Relaxed structures: In0.4375Ga0.5625As/GaAs0.75Sb0.25 on In0.375Al0.625As(001)

Each layer is strained to the substrate's lattice, and an alloy is one quasirandom cell.

A superlattice of the two layers (As42Ga38In10Sb6), relaxed in r2SCAN:
96
Lattice="8.235 0 0 0 8.235 0 0 0 34.7163" pbc="T T T"
In 8.202 4.124 0.687
In -0.001 8.225 0.743
Ga 4.111 0.067 0.838
Ga 4.138 4.04 0.751
As 6.081 4.09 2.244
As 2.142 4.178 2.157
As 6.103 0.023 2.29
As 2.127 8.169 2.256
Ga 2.111 6.141 3.629
Ga 6.125 6.156 3.624
In 2.08 2.09 3.724
Ga 6.138 2.076 3.684
As 8.231 6.084 4.949
As 8.111 2.155 5.121
As 4.124 6.168 5.078
As 4.229 2.058 5.212
Ga 4.15 4.154 6.516
Ga 8.188 4.17 6.507
Ga 4.158 8.191 6.518
In 8.199 8.187 6.526
As 2.065 4.124 7.828
As 6.155 4.229 7.949
As 2.173 8.234 7.923
As 6.064 8.129 8.043
In 2.133 2.088 9.477
In 6.118 2.088 9.479
In 2.123 6.151 9.477
Ga 6.117 6.152 9.476
As 8.129 6.167 10.84
As 0.007 2.066 10.963
As 4.231 6.147 11.058
As 4.129 2.079 11.185
Ga 4.161 4.157 12.534
In 8.199 4.159 12.493
Ga 4.17 8.189 12.483
In 8.186 8.192 12.465
As 2.151 4.238 13.932
As 2.154 8.108 13.864
As 6.082 8.227 14.033
As 6.091 4.124 14.056
In 2.105 2.027 15.329
Ga 6.124 2.054 15.416
Ga 2.1 6.205 15.393
Ga 6.139 6.18 15.436
As 8.164 2.033 16.78
As 0.016 6.201 16.763
As 4.104 6.196 16.849
As 4.183 2.041 16.909
Ga 0.058 4.108 18.106
Ga 8.216 0.012 18.2
Ga 4.053 4.133 18.212
Ga 4.136 8.223 18.285
As 2.029 0.017 19.591
As 2.021 4.097 19.58
As 6.209 0.008 19.675
Sb 6.21 4.129 19.673
Ga 1.973 6.176 20.931
Ga 2.046 2.054 21.012
Ga 6.292 6.279 21.128
Ga 6.191 1.98 21.166
As 0.058 2.042 22.492
As 4.063 2.041 22.477
As 0.081 6.193 22.498
Sb 4.068 6.188 22.485
Ga 0.116 0.005 23.897
Ga 4.016 4.02 23.944
Ga 0.099 4.112 23.875
Ga 3.999 0.092 23.964
As 2.04 0.016 25.405
Sb 6.191 0.016 25.396
As 2.041 4.1 25.397
Sb 6.191 4.101 25.396
Ga 2.04 2.046 26.8
Ga 2.055 6.188 26.786
Ga 6.196 2.06 26.987
Ga 6.178 6.175 26.963
As 4.064 2.048 28.246
As 0.059 2.05 28.273
As 0.051 6.188 28.277
As 4.064 6.189 28.251
Ga 0.113 4.102 29.628
Ga 4.001 4.116 29.601
Ga 0.037 0.022 29.684
Ga 4.084 0.004 29.664
As 6.169 0.033 31.031
As 2.069 0.014 31.096
As 2.069 4.1 31.106
Sb 6.162 4.099 31.054
Ga 2.019 6.183 32.448
Ga 2.095 2.045 32.531
Ga 6.233 6.287 32.456
Ga 6.134 1.965 32.574
As 0 6.201 33.823
As 0.006 2.032 33.851
As 4.105 2.022 34.038
Sb 4.135 6.204 33.999
